Relaxed structures from a DFT study of Rh on Al's site in RuAl (Pm-3m)

They can include metastable forms and reference structures, such as a clean host or a free molecule. Learned potentials proposed many of the starting structures, and made any amorphous part.

A periodic cell (Al63RhRu64), relaxed in PBEsol:
128
Lattice="11.9032 0 0 0 11.9032 0 0 0 11.9032" pbc="T T T"
Ru 5.956 5.955 0.001
Ru 8.926 5.955 0.001
Ru 5.956 8.924 0.001
Ru 8.926 8.925 0.001
Rh 1.49 1.488 1.486
Al 4.444 1.488 1.487
Al 7.441 1.488 1.487
Al 10.438 1.488 1.487
Al 1.489 4.442 1.487
Al 4.472 4.47 1.487
Al 7.441 4.455 1.487
Al 10.41 4.47 1.487
Al 1.489 7.44 1.487
Al 4.457 7.44 1.487
Al 7.441 7.44 1.487
Al 10.425 7.44 1.487
Al 1.49 10.437 1.487
Al 4.472 10.409 1.487
Al 7.441 10.424 1.487
Al 10.41 10.409 1.487
Ru 2.991 2.989 2.988
Ru 5.943 2.978 2.976
Ru 8.939 2.977 2.976
Ru 11.891 2.989 2.988
Ru 0 5.942 2.976
Ru 2.979 5.942 2.976
Ru 5.956 5.955 2.973
Ru 8.926 5.955 2.973
Ru 0 8.938 2.976
Ru 2.979 8.938 2.976
Ru 5.956 8.925 2.973
Ru 8.926 8.925 2.973
Ru 2.991 11.89 2.988
Ru 5.943 11.902 2.976
Ru 8.939 11.902 2.976
Ru 11.892 11.89 2.988
Al 1.489 1.488 4.441
Al 4.472 1.488 4.469
Al 7.441 1.488 4.454
Al 10.41 1.488 4.469
Al 1.489 4.47 4.469
Al 4.485 4.483 4.482
Al 7.441 4.462 4.461
Al 10.397 4.483 4.482
Al 1.489 7.44 4.454
Al 4.463 7.44 4.461
Al 7.441 7.44 4.46
Al 10.419 7.44 4.461
Al 1.489 10.409 4.469
Al 4.485 10.396 4.482
Al 7.441 10.418 4.461
Al 10.397 10.396 4.482
Ru 0 2.977 5.94
Ru 2.979 2.978 5.941
Ru 0 11.902 5.941
Ru 2.979 11.902 5.941
Ru 5.956 0.002 5.954
Ru 8.926 0.002 5.954
Ru 5.956 2.974 5.954
Ru 8.926 2.974 5.953
Ru 0.003 5.955 5.953
Ru 2.975 5.955 5.953
Ru 5.957 5.956 5.955
Ru 8.925 5.956 5.955
Ru 0.003 8.925 5.953
Ru 2.975 8.925 5.953
Ru 5.957 8.923 5.955
Ru 8.925 8.923 5.955
Al 1.489 1.488 7.438
Al 4.457 1.488 7.438
Al 7.441 1.488 7.438
Al 10.426 1.488 7.438
Al 1.489 4.455 7.438
Al 4.463 4.462 7.438
Al 7.441 4.462 7.438
Al 10.419 4.462 7.438
Al 1.489 7.44 7.438
Al 4.463 7.44 7.438
Al 7.441 7.44 7.438
Al 10.419 7.44 7.438
Al 1.489 10.424 7.438
Al 4.463 10.417 7.438
Al 7.441 10.418 7.438
Al 10.419 10.418 7.438
Ru 5.956 0.002 8.923
Ru 8.926 0.002 8.923
Ru 0 2.978 8.936
Ru 2.979 2.978 8.936
Ru 5.956 2.974 8.923
Ru 8.926 2.974 8.923
Ru 0.003 5.955 8.923
Ru 2.975 5.955 8.923
Ru 5.957 5.956 8.922
Ru 8.925 5.956 8.922
Ru 0.003 8.925 8.923
Ru 2.975 8.924 8.923
Ru 5.957 8.923 8.922
Ru 8.925 8.923 8.922
Ru 0 11.902 8.936
Ru 2.979 11.902 8.936
Al 1.489 1.488 10.436
Al 4.472 1.488 10.407
Al 7.441 1.488 10.423
Al 10.41 1.488 10.408
Al 1.489 4.471 10.408
Al 4.485 4.483 10.395
Al 7.441 4.462 10.416
Al 10.397 4.483 10.395
Al 1.489 7.44 10.423
Al 4.463 7.44 10.416
Al 7.441 7.44 10.416
Al 10.419 7.44 10.416
Al 1.49 10.409 10.408
Al 4.485 10.396 10.395
Al 7.441 10.417 10.416
Al 10.397 10.396 10.395
Ru 2.991 2.989 11.889
Ru 5.943 2.978 11.9
Ru 8.939 2.977 11.901
Ru 11.891 2.989 11.889
Ru 0 5.942 11.901
Ru 2.979 5.942 11.901
Ru 0 8.938 11.901
Ru 2.979 8.937 11.901
Ru 2.991 11.89 11.889
Ru 5.943 11.902 11.9
Ru 8.939 11.902 11.901
Ru 11.892 11.89 11.889

A periodic cell (Al63RhRu64), relaxed in r2SCAN:
128
Lattice="11.9307 0 0 0 11.9307 0 0 0 11.9307" pbc="T T T"
Ru 5.969 5.969 0.002
Ru 8.945 5.969 0.002
Ru 5.969 8.945 0.002
Ru 8.945 8.945 0.002
Rh 1.491 1.491 1.491
Al 4.457 1.491 1.491
Al 7.457 1.491 1.491
Al 10.456 1.491 1.491
Al 1.491 4.457 1.491
Al 4.482 4.482 1.491
Al 7.457 4.467 1.491
Al 10.432 4.482 1.491
Al 1.491 7.457 1.491
Al 4.467 7.457 1.491
Al 7.457 7.457 1.491
Al 10.447 7.457 1.491
Al 4.482 10.432 1.491
Al 7.457 10.447 1.491
Al 10.432 10.432 1.491
Al 1.491 10.456 1.491
Ru 2.997 2.997 2.997
Ru 5.956 2.985 2.985
Ru 8.958 2.985 2.985
Ru 11.917 2.997 2.997
Ru 2.985 5.956 2.985
Ru 5.969 5.969 2.98
Ru 8.945 5.969 2.98
Ru 11.929 5.956 2.985
Ru 5.969 8.945 2.98
Ru 8.945 8.945 2.98
Ru 2.985 8.958 2.985
Ru 11.929 8.958 2.985
Ru 2.997 11.917 2.997
Ru 5.956 11.929 2.985
Ru 8.958 11.929 2.985
Ru 11.917 11.917 2.997
Al 1.491 1.491 4.457
Al 4.482 1.491 4.482
Al 7.457 1.491 4.467
Al 10.432 1.491 4.482
Al 1.491 4.482 4.482
Al 4.496 4.496 4.496
Al 7.457 4.473 4.473
Al 10.418 4.496 4.496
Al 1.491 7.457 4.467
Al 4.473 7.457 4.473
Al 7.457 7.457 4.473
Al 10.44 7.457 4.473
Al 1.491 10.432 4.482
Al 4.496 10.418 4.496
Al 7.457 10.44 4.473
Al 10.418 10.418 4.496
Ru 5.969 0.002 5.969
Ru 8.945 0.002 5.969
Ru 2.985 2.985 5.956
Ru 5.969 2.98 5.969
Ru 8.945 2.98 5.969
Ru 11.929 2.985 5.956
Ru 0.002 5.969 5.969
Ru 2.98 5.969 5.969
Ru 5.97 5.97 5.97
Ru 8.943 5.97 5.97
Ru 0.002 8.945 5.969
Ru 2.98 8.945 5.969
Ru 5.97 8.943 5.97
Ru 8.943 8.943 5.97
Ru 2.985 11.929 5.956
Ru 11.929 11.929 5.956
Al 1.491 1.491 7.457
Al 4.467 1.491 7.457
Al 7.457 1.491 7.457
Al 10.447 1.491 7.457
Al 1.491 4.467 7.457
Al 4.473 4.473 7.457
Al 7.457 4.473 7.457
Al 10.44 4.473 7.457
Al 1.491 7.457 7.457
Al 4.473 7.457 7.457
Al 7.457 7.457 7.457
Al 10.441 7.457 7.457
Al 1.491 10.447 7.457
Al 4.473 10.44 7.457
Al 7.457 10.441 7.457
Al 10.44 10.44 7.457
Ru 5.969 0.002 8.945
Ru 8.945 0.002 8.945
Ru 5.969 2.98 8.945
Ru 8.945 2.98 8.945
Ru 0.002 5.969 8.945
Ru 2.98 5.969 8.945
Ru 5.97 5.97 8.943
Ru 8.943 5.97 8.943
Ru 0.002 8.945 8.945
Ru 2.98 8.945 8.945
Ru 5.97 8.943 8.943
Ru 8.943 8.943 8.943
Ru 2.985 2.985 8.958
Ru 11.929 2.985 8.958
Ru 2.985 11.929 8.958
Ru 11.929 11.929 8.958
Al 4.482 1.491 10.432
Al 7.457 1.491 10.447
Al 10.432 1.491 10.432
Al 1.491 4.482 10.432
Al 4.496 4.496 10.418
Al 7.457 4.473 10.44
Al 10.418 4.496 10.418
Al 1.491 7.457 10.447
Al 4.473 7.457 10.44
Al 7.457 7.457 10.441
Al 10.44 7.457 10.44
Al 1.491 10.432 10.432
Al 4.496 10.418 10.418
Al 7.457 10.44 10.44
Al 10.418 10.418 10.418
Al 1.491 1.491 10.456
Ru 2.997 2.997 11.917
Ru 5.956 2.985 11.929
Ru 8.958 2.985 11.929
Ru 11.917 2.997 11.917
Ru 2.985 5.956 11.929
Ru 11.929 5.956 11.929
Ru 2.985 8.958 11.929
Ru 11.929 8.958 11.929
Ru 2.997 11.917 11.917
Ru 5.956 11.929 11.929
Ru 8.958 11.929 11.929
Ru 11.917 11.917 11.917
